Relaxed structures: amorphous Si0.8Ba0.2O1.8 on GaN

The learned potential PET-MAD made the insulator by melting and quenching. DFT then relaxed each cell, the stacks only partly.

A periodic stack with two interfaces, and hydrogen caps where the channel is cut (Ba8Ga120H18N120O81Si32), relaxed in r2SCAN:
379
Lattice="9.5674 5.5237 0 -9.5674 5.5237 0 0 0 47.8907" pbc="T T T"
Ga -3.136 5.54 0.016
Ga 3.208 5.483 0
Ga 0.033 5.582 0.014
Ga -4.718 8.309 0.018
Ga -0.022 0.047 0.113
Ga 6.383 5.569 0.086
Ga 1.601 8.313 0.069
N -0.002 1.892 0.647
N -4.777 4.629 0.591
N 3.194 7.345 0.583
N -6.352 7.376 0.553
N -3.129 7.389 0.611
N -3.173 1.89 0.663
N -7.955 4.639 0.679
N -1.543 4.645 0.671
N 1.617 4.63 0.657
N 4.778 4.61 0.697
N 7.951 4.621 0.685
N 0.004 7.427 0.661
Ga -3.185 1.851 2.597
Ga -0.004 1.854 2.595
Ga -7.965 4.611 2.607
Ga -4.785 4.609 2.561
Ga -1.585 4.608 2.596
Ga 1.598 4.609 2.594
Ga 4.779 4.603 2.616
Ga -6.374 7.363 2.553
Ga -3.173 7.37 2.573
Ga -0.007 7.375 2.592
Ga 3.19 7.357 2.576
Ga -1.601 10.12 2.607
N 0 0 3.237
N -4.784 2.762 3.237
N -1.595 2.762 3.237
N 1.595 2.762 3.237
N 4.784 2.762 3.237
N -6.378 5.524 3.237
N -3.189 5.524 3.237
N 0 5.524 3.237
N 3.189 5.524 3.237
N 6.378 5.524 3.237
N -1.595 8.286 3.237
N 1.595 8.286 3.237
Ga 0 0 5.194
Ga -4.784 2.762 5.194
Ga -1.595 2.762 5.194
Ga 1.595 2.762 5.194
Ga 4.784 2.762 5.194
Ga -6.378 5.524 5.194
Ga -3.189 5.524 5.194
Ga 0 5.524 5.194
Ga 3.189 5.524 5.194
Ga 6.378 5.524 5.194
Ga -1.595 8.286 5.194
Ga 1.595 8.286 5.194
N -3.189 1.841 5.835
N 0 1.841 5.835
N 3.189 1.841 5.835
N -7.973 4.603 5.835
N -4.784 4.603 5.835
N -1.595 4.603 5.835
N 1.595 4.603 5.835
N 4.784 4.603 5.835
N 7.973 4.603 5.835
N -3.189 7.365 5.835
N 0 7.365 5.835
N 3.189 7.365 5.835
Ga -3.189 1.841 7.792
Ga 0 1.841 7.792
Ga 3.189 1.841 7.792
Ga -7.973 4.603 7.792
Ga -4.784 4.603 7.792
Ga -1.595 4.603 7.792
Ga 1.595 4.603 7.792
Ga 4.784 4.603 7.792
Ga 7.973 4.603 7.792
Ga -3.189 7.365 7.792
Ga 0 7.365 7.792
Ga 3.189 7.365 7.792
N 0 0 8.432
N -4.784 2.762 8.432
N -1.595 2.762 8.432
N 1.595 2.762 8.432
N 4.784 2.762 8.432
N -6.378 5.524 8.432
N -3.189 5.524 8.432
N 0 5.524 8.432
N 3.189 5.524 8.432
N 6.378 5.524 8.432
N -1.595 8.286 8.432
N 1.595 8.286 8.432
Ga 0 0 10.389
Ga -4.784 2.762 10.389
Ga -1.595 2.762 10.389
Ga 1.595 2.762 10.389
Ga 4.784 2.762 10.389
Ga -6.378 5.524 10.389
Ga -3.189 5.524 10.389
Ga 0 5.524 10.389
Ga 3.189 5.524 10.389
Ga 6.378 5.524 10.389
Ga -1.595 8.286 10.389
Ga 1.595 8.286 10.389
N -3.189 1.841 11.029
N 0 1.841 11.029
N 3.189 1.841 11.029
N -7.973 4.603 11.029
N -4.784 4.603 11.029
N -1.595 4.603 11.029
N 1.595 4.603 11.029
N 4.784 4.603 11.029
N 7.973 4.603 11.029
N -3.189 7.365 11.029
N 0 7.365 11.029
N 3.189 7.365 11.029
H -3.189 1.841 12.049
H 0 1.841 12.049
H 3.189 1.841 12.049
H -7.973 4.603 12.049
H -1.595 4.603 12.049
H 4.784 4.603 12.049
H -3.189 7.365 12.049
H 0 7.365 12.049
H 3.189 7.365 12.049
H -3.189 1.841 16.009
H 0 1.841 16.009
H 3.189 1.841 16.009
H -7.973 4.603 16.009
H -1.595 4.603 16.009
H 4.784 4.603 16.009
H -3.189 7.365 16.009
H 0 7.365 16.009
H 3.189 7.365 16.009
N -3.189 1.841 17.029
N 0 1.841 17.029
N 3.189 1.841 17.029
N -7.973 4.603 17.029
N -4.784 4.603 17.029
N -1.595 4.603 17.029
N 1.595 4.603 17.029
N 4.784 4.603 17.029
N 7.973 4.603 17.029
N -3.189 7.365 17.029
N 0 7.365 17.029
N 3.189 7.365 17.029
Ga 0 0 17.669
Ga -4.784 2.762 17.669
Ga -1.595 2.762 17.669
Ga 1.595 2.762 17.669
Ga 4.784 2.762 17.669
Ga -6.378 5.524 17.669
Ga -3.189 5.524 17.669
Ga 0 5.524 17.669
Ga 3.189 5.524 17.669
Ga 6.378 5.524 17.669
Ga -1.595 8.286 17.669
Ga 1.595 8.286 17.669
N 0 0 19.626
N -4.784 2.762 19.626
N -1.595 2.762 19.626
N 1.595 2.762 19.626
N 4.784 2.762 19.626
N -6.378 5.524 19.626
N -3.189 5.524 19.626
N 0 5.524 19.626
N 3.189 5.524 19.626
N 6.378 5.524 19.626
N -1.595 8.286 19.626
N 1.595 8.286 19.626
Ga -3.189 1.841 20.266
Ga 0 1.841 20.266
Ga 3.189 1.841 20.266
Ga -7.973 4.603 20.266
Ga -4.784 4.603 20.266
Ga -1.595 4.603 20.266
Ga 1.595 4.603 20.266
Ga 4.784 4.603 20.266
Ga 7.973 4.603 20.266
Ga -3.189 7.365 20.266
Ga 0 7.365 20.266
Ga 3.189 7.365 20.266
N -3.189 1.841 22.223
N 0 1.841 22.223
N 3.189 1.841 22.223
N -7.973 4.603 22.223
N -4.784 4.603 22.223
N -1.595 4.603 22.223
N 1.595 4.603 22.223
N 4.784 4.603 22.223
N 7.973 4.603 22.223
N -3.189 7.365 22.223
N 0 7.365 22.223
N 3.189 7.365 22.223
Ga 0 0 22.863
Ga -4.784 2.762 22.863
Ga -1.595 2.762 22.863
Ga 1.595 2.762 22.863
Ga 4.784 2.762 22.863
Ga -6.378 5.524 22.863
Ga -3.189 5.524 22.863
Ga 0 5.524 22.863
Ga 3.189 5.524 22.863
Ga 6.378 5.524 22.863
Ga -1.595 8.286 22.863
Ga 1.595 8.286 22.863
N 0 0 24.82
N -4.784 2.762 24.82
N -1.595 2.762 24.82
N 1.595 2.762 24.82
N 4.784 2.762 24.82
N -6.378 5.524 24.82
N -3.189 5.524 24.82
N 0 5.524 24.82
N 3.189 5.524 24.82
N 6.378 5.524 24.82
N -1.595 8.286 24.82
N 1.595 8.286 24.82
Ga 4.789 4.595 25.416
Ga 7.975 4.614 25.445
Ga -3.195 7.369 25.415
Ga 0.013 7.373 25.401
Ga 3.185 1.841 25.493
Ga -3.188 1.853 25.452
Ga -0.027 1.854 25.54
Ga -4.793 4.598 25.46
Ga -1.61 4.598 25.502
Ga 1.6 4.587 25.48
Ga 3.185 7.352 25.463
Ga 1.601 10.106 25.505
N 4.814 4.546 27.308
N -3.187 7.378 27.323
N 0.022 7.364 27.311
N -3.222 1.871 27.37
N -4.814 4.569 27.397
N 7.975 4.621 27.393
N 3.169 7.257 27.386
N 3.167 1.828 27.486
N -0.121 1.877 27.527
N 1.552 4.547 27.487
N 1.617 10.035 27.49
N -1.642 4.651 27.578
Ga 6.361 5.55 27.931
Ga 0.008 5.577 27.899
Ga -1.578 8.284 27.88
Ga 4.72 8.226 28.007
Ga -4.754 8.257 28.007
Ga 3.209 5.429 28.059
Ga -6.371 5.487 28.084
Ga -3.299 5.591 28.064
Ga -0.012 11.026 28.062
Ga 1.535 2.713 28.2
Ga 1.608 8.128 28.154
Ga -1.803 2.806 28.298
O -4.26 6.317 29.513
O 3.574 4.541 29.631
O -1.346 7.964 29.622
O 6.02 5.769 29.706
O 1.527 7.039 29.693
O -9.283 5.409 29.847
O 4.322 8.296 29.773
O 1.467 2.282 29.987
O -2.644 3.17 29.99
O -6.595 5.653 30.107
O -3.8 8.76 30.195
Si 5.011 4.708 30.355
Si -8.146 6.295 30.534
Si -4.063 3.099 30.824
Si -2.378 8.161 30.812
Si -5.069 5.918 30.853
Si 1.355 7.005 31.317
O -4.473 4.572 31.483
O -2.441 6.723 31.574
O 0.176 5.913 31.684
O 4.737 5.025 31.888
O -5.269 7.146 31.928
O 0.776 8.44 31.851
O -1.794 9.232 31.891
O -8.236 6.102 32.116
O 2.759 6.731 32.114
O 5.338 7.6 32.133
Si -1.242 6.034 32.529
Si 4.276 6.411 32.598
Si -0.521 8.745 32.78
O -1.851 4.784 33.241
Si 3.995 2.488 33.275
O 2.499 3.157 33.474
Si -8.324 5.351 33.54
O -0.949 7.366 33.552
O -7.014 4.492 33.8
O -0.104 9.966 33.763
O 5.198 3.382 33.896
O 4.529 6.014 34.159
O -5.912 6.902 34.481
O 0.966 1.097 34.56
Si 2.197 2.119 34.754
Ba -2.561 2.764 34.782
Si 5.254 4.728 34.95
Ba -3.441 6.196 35.131
O -4.836 3.945 35.234
Si -6.448 3.921 35.285
O 2.52 7.887 35.262
O 6.726 5.11 35.359
O -1.239 4.779 36.009
O 2.082 5.394 36.084
O 2.105 2.786 36.193
O 4.34 4.24 36.251
O -7.295 4.697 36.408
Si 1.97 6.968 36.451
O 0.334 7.104 36.598
Ba -0.632 9.751 36.614
Si 2.805 4.148 36.791
Si -0.669 5.821 37.048
O -4.587 6.614 37.438
O -1.957 6.774 37.48
O 2.767 7.283 37.809
Si -3.31 6.392 38.342
O 2.419 4.026 38.372
O 0.03 5.219 38.383
O 0.034 0.024 38.529
Ba -6.928 6.045 38.55
O 0.198 2.584 38.796
O -3.217 4.804 38.832
Si 0.876 4.023 39.129
O -5.619 3.583 39.285
Si 3.408 7.514 39.297
O 4.836 6.655 39.361
O -2.049 1.237 39.582
Si -0.387 1.195 39.562
O -3.171 7.348 39.637
Si -4.244 4.192 39.955
Si 6.118 6.936 40.337
O 2.42 7.129 40.455
O 0.991 4.383 40.663
O -3.563 2.987 40.801
O -4.7 5.492 40.8
O 0.296 1.099 40.986
Si -3.914 6.986 41.065
Ba -0.196 6.801 41.273
O -5.099 7.957 41.449
O 5.915 5.916 41.602
Ba 3.318 4.634 41.725
O -2.768 6.776 42.148
Si 6.144 5.994 43.243
Ba 0.247 1.707 43.391
O 7.622 6.235 43.637
O 0.211 7.128 43.705
O 4.983 7.077 43.681
O 5.423 4.608 43.885
O 3.106 2.911 44.025
O -6.119 3.654 43.984
O 1.48 4.857 44.092
Ba -4.462 6.797 44.079
O -3.501 3.892 44.203
O 0.951 10.025 44.203
O -1.087 4.84 44.253
Si -4.749 2.902 44.521
Si 0.211 5.828 44.581
Si 2.351 3.853 45.036
Si -7.192 4.225 45.033
Si -2.275 4.309 45.212
Si 5.11 4.526 45.488
Si -0.002 9.558 45.513
O 3.464 4.869 45.902
O -6.52 5.399 45.925
O -1.202 8.608 45.967
O 1.452 3.04 46.088
O -1.783 3.058 46.089
O -2.912 5.534 46.088
O 4.543 8.234 46.081
O -4.321 8.546 46.095
O 1.483 8.768 46.096
O 9.447 5.487 46.201
O 6.017 5.612 46.206
O 0.387 5.939 46.18
Ga -6.391 5.524 47.807
Ga -1.559 8.344 47.799
Ga -4.757 2.766 47.866
Ga -1.589 2.815 47.879
Ga 1.583 2.796 47.884
